Relaxed structures from a DFT study of La on Hf's site in a stack of amorphous HfO2 between Pt(111) electrodes

They can include metastable forms and reference structures, such as a clean host or a free molecule. Learned potentials proposed many of the starting structures, and made any amorphous part.

A periodic cell (Hf45LaO92Pt75), relaxed in r2SCAN:
213
Lattice="10.0476 0 0 0.3865 10.0402 0 -0.5314 -0.224 28.2501" pbc="T T T"
Pt 9.023 7.33 0.003
Pt 4.572 1.191 0.102
Pt 5.393 3.79 0.053
Pt 3.59 5.851 0.092
Pt 6.27 6.423 0.063
Pt 8.947 1.466 2.195
Pt 7.042 3.487 2.239
Pt 9.752 4.115 2.156
Pt 7.821 6.123 2.239
Pt 0.487 6.74 2.232
Pt 5.861 8.121 2.204
Pt 8.538 8.836 2.229
Pt 1.191 9.428 2.243
Pt 3.482 0.035 2.276
Pt 6.236 0.819 2.254
Pt 1.571 2.066 2.252
Pt 4.273 2.766 2.346
Pt 2.378 4.729 2.292
Pt 3.149 7.44 2.274
Pt 5.09 5.431 2.363
Pt 7.775 0.306 4.471
Pt 0.413 0.999 4.471
Pt 3.14 1.659 4.505
Pt 5.88 2.32 4.513
Pt 8.578 2.991 4.501
Pt 1.202 3.674 4.519
Pt 6.665 4.984 4.521
Pt 9.345 5.645 4.522
Pt 4.695 7.002 4.541
Pt 7.404 7.649 4.492
Pt 10.08 8.308 4.478
Pt 2.709 8.986 4.501
Pt 5.464 9.652 4.458
Pt 3.92 4.335 4.576
Pt 1.973 6.318 4.556
Pt 2.006 0.561 6.678
Pt 4.718 1.171 6.689
Pt 4.306 8.559 6.725
Pt 7.025 9.222 6.725
Pt 9.729 9.945 6.681
Pt 7.425 1.851 6.786
Pt 0.068 2.549 6.831
Pt 2.784 3.203 6.792
Pt 5.527 3.837 6.768
Pt 8.187 4.497 6.802
Pt 3.545 5.872 6.813
Pt 6.245 6.534 6.757
Pt 8.952 7.207 6.756
Pt 1.583 7.859 6.793
Pt 0.821 5.153 6.862
Pt 8.588 8.802 8.924
Pt 1.267 9.527 8.897
Pt 3.578 0.084 8.998
Pt 6.235 0.718 9.041
Pt 4.348 2.659 9.016
Pt 7.762 6.036 9.034
Pt 0.394 6.666 9.043
Pt 3.224 7.489 9.003
Pt 1.629 2.062 9.108
Pt 2.432 4.726 9.075
Pt 5.175 5.366 9.056
Pt 5.913 8.075 9.071
Pt 8.958 1.413 9.186
Pt 7.013 3.334 9.244
Pt 9.656 4.005 9.279
O 8.937 8.975 10.876
O 3.271 7.603 11.005
O 2.765 4.861 11.081
O 0.314 6.556 11.058
O 9.237 4.21 11.322
O 5.239 4.554 11.467
Hf 3.767 3.014 11.61
La 1.249 8.507 11.73
Hf 8.483 0.937 11.804
Hf 4.718 6.554 11.841
Hf 7.216 4.245 11.969
O 3.307 0.903 12.069
O 6.647 0.234 12.198
Hf 0.991 4.967 12.187
Hf 7.582 8.258 12.244
O 5.53 8.39 12.247
O 6.996 6.272 12.252
O 0.035 1.561 12.821
O 2.17 3.243 12.807
O 7.79 2.53 12.883
O 5.088 2.454 13.006
O 9.285 9.3 13.126
O 1.833 6.548 13.153
Hf 4.9 0.23 13.286
Hf 1.916 1.309 13.582
O 4.488 6.405 13.807
O 2.008 9.296 13.876
O 6.612 4.414 14.011
O 9.959 4.567 13.962
O 7.636 7.86 14.238
Hf 9.098 2.696 14.485
Hf 2.823 7.542 14.641
Hf 6.516 6.269 14.707
O 4.481 8.902 14.678
O 3.575 1.358 14.796
O 6.068 0.708 14.94
Hf 5.426 2.853 15.012
O 1.001 2.064 15.165
Hf 9.28 8.919 15.181
O 0.51 7.39 15.308
O 8.736 0.924 15.428
Hf 0.44 5.468 15.787
O 2.421 5.748 15.821
O 7.237 2.904 16.046
O 8.095 5.897 16.089
O 4.607 4.208 16.217
O 9.617 3.529 16.328
Hf 3.9 -0.026 16.381
O 5.565 6.796 16.364
O 3.162 8.09 16.686
O 7.934 8.89 16.707
O 4.995 1.733 16.817
O 0.517 9.477 16.794
Hf 7.012 0.898 16.873
Hf 0.417 1.51 16.986
Hf 3.891 5.879 17.247
O 2.226 0.555 17.535
Hf 8.196 4.42 17.502
O 0.202 5.394 17.812
O 5.715 9.466 17.779
O 8.711 1.44 17.94
Hf 6.763 7.634 17.856
Hf 1.67 8.494 18.077
O 6.241 4.401 18.209
Hf 4.79 3.019 18.338
O 3.215 4.285 18.418
O 1.061 2.763 18.554
O 2.383 6.591 18.721
O 5.017 6.86 18.832
O 6.565 1.684 18.889
O 7.829 6.23 18.937
O 4.09 1.305 19.273
O 8.534 3.84 19.391
Hf 1.379 4.702 19.4
O 0.28 8.091 19.581
O 7.362 8.592 19.615
Hf 2.178 1.4 19.653
O 2.788 9.039 19.664
O 0.261 0.609 19.882
Hf 5.715 0.175 20.026
Hf 8.576 1.882 19.954
Hf 6.602 4.753 20.206
O 4.941 3.626 20.355
Hf 3.693 7.181 20.359
Hf 8.741 7.333 20.54
O 2.252 3.058 20.853
O 0.103 5.514 20.948
O 7.416 0.737 21.144
O 2.614 5.528 21.065
O 5.047 8.638 21.225
Hf 1.233 9.154 21.225
O 7.335 3.279 21.393
O 5.093 5.916 21.374
O 2.322 0.6 21.636
O 9.716 2.576 21.566
O 7.654 5.868 21.598
O 5.006 1.151 21.689
Hf 3.803 4.026 22.017
O 0.033 7.793 22.14
O 2.611 7.861 22.091
O 7.764 8.361 22.288
Hf 8.958 4.308 22.365
Hf 6.179 7.217 22.48
Hf 1.35 6.202 22.74
O 0.09 0.175 22.786
Hf 6.63 1.854 22.758
Hf 1.184 1.992 22.751
Hf 3.88 -0.098 22.869
O 0.952 4.141 23.079
O 5.497 3.622 23.244
O 3.023 2.646 23.373
O 3.039 5.316 23.739
O 9.39 5.826 23.684
O 5.154 8.346 23.829
Hf 9.174 8.916 23.766
O 8.024 3.236 23.93
O 7.81 0.669 23.982
O 5.167 0.948 24.082
O 6.319 6.098 24.116
O 2.493 0.077 24.346
O 0.896 7.607 24.597
O 0.702 2.36 24.772
Hf 2.322 3.845 24.933
Hf 6.176 4.319 25.063
O 8.071 7.807 25.179
Hf 8.9 1.792 25.341
O -0.341 -0.089 25.477
Hf 9.374 6.23 25.604
Hf 5.86 7.66 25.578
Hf 1.94 9.004 25.629
O 4.294 3.346 25.695
Hf 5.066 1.374 25.965
O 6.831 2.288 26.027
O 0.971 5.024 25.968
O 7.986 4.804 26.051
O 3.8 8.167 26.146
O 6.25 9.543 26.277
O 5.438 5.833 26.353
Pt -0.39 2.308 28.007
Pt 1.452 0.307 28.127
Pt 7.907 4.469 28.117
Pt 0.522 5.004 28.075
Pt 1.065 7.696 28.119
Pt 7.011 1.84 28.196
Pt 2.213 2.929 28.171
Pt 3.74 8.294 28.189
Pt 6.524 9.109 28.247
Pt 9.248 9.731 28.167

A periodic cell (Hf45LaO92Pt75), relaxed in r2SCAN:
213
Lattice="10.0476 0 0 0.3865 10.0402 0 -0.5314 -0.224 28.2501" pbc="T T T"
Pt 2.664 3.125 0.007
Pt 5.306 3.77 0.012
Pt 8.913 7.339 0.038
Pt 6.964 9.343 0.029
Pt 4.497 1.176 0.083
Pt 3.501 5.842 0.126
Pt 6.177 6.398 0.061
Pt 8.776 1.455 2.195
Pt 6.858 3.467 2.215
Pt 9.595 4.107 2.18
Pt 5.711 8.089 2.236
Pt 3.34 0.025 2.286
Pt 6.08 0.797 2.27
Pt 1.396 2.042 2.308
Pt 7.657 6.096 2.279
Pt 0.33 6.729 2.288
Pt 2.998 7.421 2.316
Pt 8.386 8.798 2.288
Pt 1.037 9.403 2.303
Pt 4.102 2.746 2.389
Pt 2.209 4.718 2.358
Pt 4.924 5.404 2.382
Pt 7.564 0.277 4.483
Pt 0.185 0.976 4.513
Pt 5.647 2.301 4.534
Pt 8.36 2.983 4.471
Pt 2.507 8.967 4.541
Pt 5.255 9.634 4.484
Pt 2.901 1.632 4.574
Pt 0.986 3.668 4.613
Pt 6.432 4.942 4.556
Pt 9.132 5.62 4.581
Pt 1.758 6.312 4.642
Pt 4.487 6.958 4.6
Pt 7.183 7.61 4.561
Pt 9.868 8.271 4.57
Pt 3.668 4.291 4.66
Pt 4.458 1.154 6.74
Pt 7.133 1.845 6.73
Pt 9.423 9.887 6.733
Pt 1.728 0.513 6.754
Pt 9.835 2.541 6.848
Pt 5.24 3.821 6.827
Pt 7.929 4.506 6.846
Pt 5.981 6.5 6.85
Pt 4.08 8.531 6.771
Pt 6.757 9.181 6.785
Pt 3.296 5.818 6.879
Pt 8.691 7.19 6.86
Pt 1.323 7.873 6.908
Pt 2.446 3.144 6.976
Pt 0.556 5.197 6.995
Pt 3.339 0.005 9.033
Pt 8.557 1.378 9.001
Pt 0.926 9.442 8.979
Pt 5.963 0.636 9.098
Pt 4.115 2.625 9.081
Pt 7.495 6.086 9.129
Pt 2.958 7.437 9.07
Pt 1.41 2.056 9.225
Pt 6.763 3.324 9.221
Pt 2.13 4.793 9.191
Pt 4.892 5.314 9.179
Pt 8.26 8.745 9.211
Pt 9.402 4.055 9.297
Pt 0.103 6.748 9.29
Pt 5.599 8.041 9.258
O 0.577 0.713 10.666
O 2.492 5.022 11.155
O 9.102 4.164 11.347
O 5.08 4.82 11.328
O 9.892 6.86 11.426
Hf 3.688 3.2 11.662
Hf 8.752 1.149 11.753
La 1.514 8.56 11.768
O 6.931 0.21 11.894
Hf 4.969 6.861 11.856
Hf 7.007 4.169 12.05
O 3.457 1.086 12.147
Hf 8.015 8.171 12.069
O 7.093 6.226 12.211
Hf 0.768 5.11 12.26
O 3.499 7.989 12.442
O 6.057 8.379 12.627
O 9.546 9.399 12.715
O 5.307 2.799 12.828
O 7.854 2.538 12.923
O 2.17 3.363 12.9
O 0.119 1.753 13.033
Hf 5.177 0.296 13.203
O 1.584 6.479 13.565
Hf 2.039 1.397 13.693
O 4.756 6.31 13.808
O 9.874 4.626 13.993
O 6.827 4.513 14.1
O 8.3 7.721 14.06
O 1.808 9.399 14.144
Hf 9.133 2.787 14.546
Hf 6.745 6.441 14.58
Hf 3.201 7.552 14.553
O 4.628 9.077 14.616
O 6.384 0.834 14.69
O 3.83 1.49 14.724
Hf 5.598 2.871 14.957
Hf 9.754 8.998 15.072
O 1.207 2.319 15.234
O 8.991 0.936 15.411
Hf 0.833 5.417 15.658
O 2.767 5.838 15.838
O 0.546 7.358 15.905
O 7.425 2.926 16.026
O 4.714 4.089 16.186
O 5.598 6.908 16.215
O 7.939 6.104 16.256
Hf 3.971 0.007 16.416
O 9.754 3.712 16.363
O 8.2 8.902 16.519
O 3.208 8.287 16.598
O 5.275 1.669 16.722
Hf 7.228 0.842 16.793
O 0.821 9.59 16.871
Hf 0.591 1.591 16.986
Hf 4.236 5.735 17.279
O 2.516 1.042 17.434
Hf 8.259 4.522 17.452
O 5.928 9.433 17.614
Hf 6.988 7.618 17.673
O 0.532 5.596 17.763
Hf 1.47 7.911 17.774
O 8.85 1.405 17.908
O 6.233 4.445 18.132
Hf 4.927 2.869 18.296
O 3.316 4.075 18.366
O 1.003 2.801 18.665
O 2.718 6.438 18.653
O 5.273 6.837 18.81
O 6.706 1.661 18.853
O 7.966 6.221 18.898
O 4.255 1.171 19.278
O 8.526 3.859 19.309
Hf 1.562 4.673 19.369
O 0.35 8.026 19.487
O 7.548 8.605 19.489
O 2.777 8.914 19.455
Hf 2.298 1.364 19.56
O 0.379 0.654 19.92
Hf 8.712 1.915 19.892
Hf 5.908 0.137 20.007
Hf 6.665 4.773 20.146
O 5.05 3.583 20.319
Hf 3.825 7.226 20.25
Hf 8.815 7.324 20.496
O 2.378 2.995 20.843
O 0.204 5.483 20.915
O 2.732 5.51 21.009
O 7.576 0.756 21.114
Hf 1.357 9.114 21.072
O 5.185 8.627 21.174
O 7.42 3.318 21.382
O 5.182 5.892 21.361
O 2.47 0.535 21.554
O -0.256 2.603 21.557
O 7.737 5.872 21.555
O 5.159 1.116 21.673
Hf 3.914 4.008 21.97
O 2.735 7.838 22.003
O 0.144 7.789 22.059
Hf 9.039 4.321 22.342
O 7.85 8.353 22.252
Hf 6.267 7.186 22.461
Hf 1.294 1.956 22.648
Hf 1.464 6.201 22.643
O 0.241 0.132 22.728
Hf 6.748 1.866 22.718
Hf 3.995 -0.114 22.818
O 1.048 4.149 23.056
O 3.111 2.629 23.345
O 5.57 3.604 23.252
O 3.121 5.321 23.698
O 9.475 5.847 23.656
Hf 9.305 8.925 23.689
O 5.236 8.321 23.813
O 7.935 0.678 23.93
O 8.101 3.257 23.942
O 5.284 0.931 24.059
O 6.417 6.081 24.11
O 2.639 0.066 24.347
O 0.979 7.619 24.565
O 0.775 2.342 24.698
Hf 2.346 3.858 24.847
Hf 6.227 4.307 25.06
O 8.147 7.828 25.165
Hf 8.986 1.793 25.299
O -0.244 -0.082 25.439
Hf 9.443 6.246 25.559
Hf 5.953 7.651 25.558
Hf 2.019 9.014 25.593
O 4.313 3.341 25.725
Hf 5.068 1.357 25.919
O 6.855 2.264 26.014
O 1.006 4.993 25.986
O 8.021 4.852 26.063
O 3.83 8.143 26.173
O 5.46 5.843 26.333
O 6.252 9.534 26.301
Pt 9.591 2.291 28.023
Pt 1.374 0.279 28.149
Pt 7.858 4.486 28.108
Pt 0.453 4.974 28.097
Pt 0.968 7.675 28.143
Pt 6.952 1.87 28.164
Pt 3.67 8.272 28.202
Pt 9.173 9.723 28.229

A periodic cell (Hf46O92Pt75), relaxed in r2SCAN:
213
Lattice="10.0476 0 0 0.3865 10.0402 0 -0.5314 -0.224 28.2501" pbc="T T T"
Pt 9.029 7.326 0.002
Pt 7.066 9.33 0.011
Pt 4.591 1.207 0.149
Pt 5.42 3.808 0.124
Pt 3.586 5.855 0.137
Pt 6.268 6.442 0.088
Pt 9.784 4.14 2.131
Pt 8.982 1.482 2.184
Pt 0.51 6.76 2.249
Pt 8.573 8.845 2.241
Pt 3.514 0.062 2.332
Pt 6.267 0.831 2.284
Pt 1.604 2.086 2.262
Pt 7.06 3.508 2.272
Pt 2.411 4.769 2.342
Pt 7.837 6.142 2.264
Pt 3.184 7.471 2.333
Pt 5.889 8.145 2.252
Pt 1.234 9.439 2.266
Pt 4.289 2.792 2.404
Pt 5.109 5.47 2.432
Pt 7.829 0.313 4.483
Pt 0.462 1.015 4.48
Pt 5.91 2.351 4.543
Pt 8.626 3.017 4.464
Pt 1.251 3.718 4.527
Pt 9.401 5.668 4.536
Pt 7.453 7.669 4.543
Pt 10.137 8.325 4.503
Pt 5.523 9.676 4.528
Pt 3.167 1.706 4.57
Pt 6.704 5.021 4.575
Pt 2.03 6.362 4.63
Pt 4.743 7.038 4.649
Pt 2.776 9.026 4.575
Pt 3.95 4.394 4.663
Pt 2.059 0.591 6.749
Pt 4.771 1.199 6.74
Pt 7.474 1.863 6.74
Pt 9.81 9.936 6.707
Pt 0.161 2.605 6.768
Pt 5.579 3.873 6.817
Pt 8.258 4.521 6.801
Pt 9.042 7.22 6.792
Pt 4.379 8.595 6.847
Pt 7.11 9.222 6.805
Pt 2.856 3.282 6.879
Pt 0.912 5.21 6.93
Pt 6.316 6.553 6.872
Pt 1.665 7.908 6.856
Pt 3.627 5.945 6.987
Pt 9.075 1.46 8.974
Pt 8.665 8.776 9.035
Pt 1.356 9.531 9.027
Pt 3.684 0.112 9.089
Pt 6.353 0.715 9.097
Pt 1.732 2.099 9.104
Pt 4.456 2.658 9.072
Pt 7.903 6.091 9.079
Pt 0.566 6.771 9.132
Pt 7.167 3.333 9.206
Pt 9.821 4.117 9.237
Pt 5.319 5.323 9.19
Pt 3.26 7.564 9.225
Pt 5.969 8.077 9.197
Pt 2.572 4.777 9.257
O 9.169 8.845 11.055
O 0.548 6.679 11.163
O 9.357 4.414 11.278
O 5.401 4.688 11.292
O 2.958 5.088 11.346
O 3.066 7.868 11.325
Hf 8.654 0.867 11.447
Hf 3.865 3.119 11.576
Hf 4.688 6.718 11.631
Hf 7.392 4.219 11.887
O 3.543 1.012 12.017
O 0.476 0.513 12.055
Hf 1.158 8.387 12.104
O 5.684 8.441 12.115
Hf 1.052 5.027 12.271
O 7.029 0.146 12.416
O 7.125 6.184 12.424
Hf 7.752 8.118 12.414
O 2.021 3.128 12.534
O 8.366 2.472 12.621
O 5.351 2.598 12.865
Hf 5.084 0.249 13.176
Hf 1.934 1.236 13.379
O 9.598 8.406 13.392
O 1.691 6.615 13.466
O 4.56 6.449 13.617
O 2.159 9.177 13.792
O 7.097 4.203 14.004
O -0.055 4.601 14.011
O 7.423 7.899 14.408
O 3.593 1.508 14.633
Hf 8.777 2.862 14.582
O 4.593 9.049 14.564
Hf 6.393 6.122 14.666
Hf 3.153 7.57 14.677
O 0.751 1.987 14.808
O 6.091 0.811 14.918
Hf 5.451 2.849 14.919
O 8.647 0.9 15.324
Hf 9.295 8.881 15.331
O 4.949 4.601 15.615
Hf 0.691 5.398 15.774
O 2.616 5.805 15.889
O 0.348 7.309 16.023
O 7.256 2.937 16.115
O 5.307 7.008 16.212
Hf 3.854 0.117 16.299
O 9.653 3.61 16.315
O 7.669 6.032 16.315
O 3.028 8.441 16.566
Hf 0.401 1.594 16.834
O 4.96 1.929 16.763
O 8.011 8.928 16.846
O 0.625 9.613 16.786
Hf 6.973 0.887 16.871
Hf 4.152 5.62 17.288
O 2.314 1.063 17.364
Hf 8.155 4.475 17.496
O 5.722 9.518 17.561
Hf 6.712 7.59 17.685
O 0.197 5.37 17.821
O 8.702 1.432 17.867
Hf 1.403 8.073 17.851
O 5.952 4.395 18.129
O 3.19 3.989 18.191
Hf 4.727 2.75 18.57
O 0.816 2.751 18.617
O 2.485 6.39 18.606
O 5.024 6.84 18.767
O 6.522 1.586 18.895
O 7.722 6.158 18.917
O 8.283 3.788 19.328
O 4.034 1.034 19.354
Hf 1.388 4.604 19.381
O 2.573 8.895 19.423
Hf 2.05 1.303 19.518
O 0.146 8.002 19.476
O 7.277 8.501 19.537
O 0.173 0.568 19.886
Hf 8.544 1.845 19.899
Hf 5.726 0.045 20.094
Hf 6.525 4.731 20.178
Hf 3.623 7.159 20.26
O 4.901 3.554 20.428
Hf 8.634 7.265 20.497
O 2.247 2.962 20.746
O 0.041 5.428 20.877
O 2.578 5.453 20.997
O 7.418 0.698 21.132
Hf 1.153 9.072 21.112
O 4.953 8.601 21.183
O 5.027 5.903 21.309
O 7.27 3.253 21.397
O 2.268 0.494 21.538
O 9.671 2.558 21.498
O 7.581 5.813 21.585
O 5.009 1.087 21.708
Hf 3.728 3.972 22.045
O 2.525 7.774 21.972
O -0.048 7.727 22.068
O 7.669 8.316 22.234
Hf 8.896 4.253 22.349
Hf 6.087 7.168 22.466
O 0.028 0.104 22.706
Hf 1.122 1.899 22.668
Hf 1.286 6.144 22.678
Hf 6.593 1.83 22.767
Hf 3.813 -0.104 22.858
O 0.924 4.074 23.012
O 2.961 2.545 23.314
O 5.439 3.591 23.259
O 2.981 5.249 23.691
O 9.36 5.767 23.655
Hf 9.124 8.87 23.715
O 5.078 8.326 23.803
O 8.013 3.175 23.913
O 7.755 0.615 23.971
O 5.094 0.924 24.103
O 6.225 6.07 24.11
O 2.391 0.018 24.289
O 0.851 7.564 24.547
O 0.647 2.295 24.707
Hf 2.23 3.772 24.896
Hf 6.082 4.307 25.093
O 8.027 7.76 25.129
Hf 8.855 1.742 25.327
O -0.385 -0.141 25.431
Hf 9.327 6.192 25.583
Hf 5.795 7.656 25.571
Hf 1.877 8.958 25.611
O 4.195 3.303 25.666
O 0.938 4.982 25.94
Hf 5.028 1.357 25.986
O 6.779 2.289 26.01
O 7.917 4.796 26.032
O 3.764 8.182 26.159
O 6.228 9.52 26.284
O 5.381 5.835 26.374
Pt -0.38 2.298 27.979
Pt 1.47 0.306 28.12
Pt 7.897 4.462 28.11
Pt 0.506 4.991 28.078
Pt 1.077 7.692 28.135
Pt 7.021 1.83 28.202
Pt 2.23 2.936 28.203
Pt 3.743 8.307 28.219
Pt 9.26 9.732 28.181
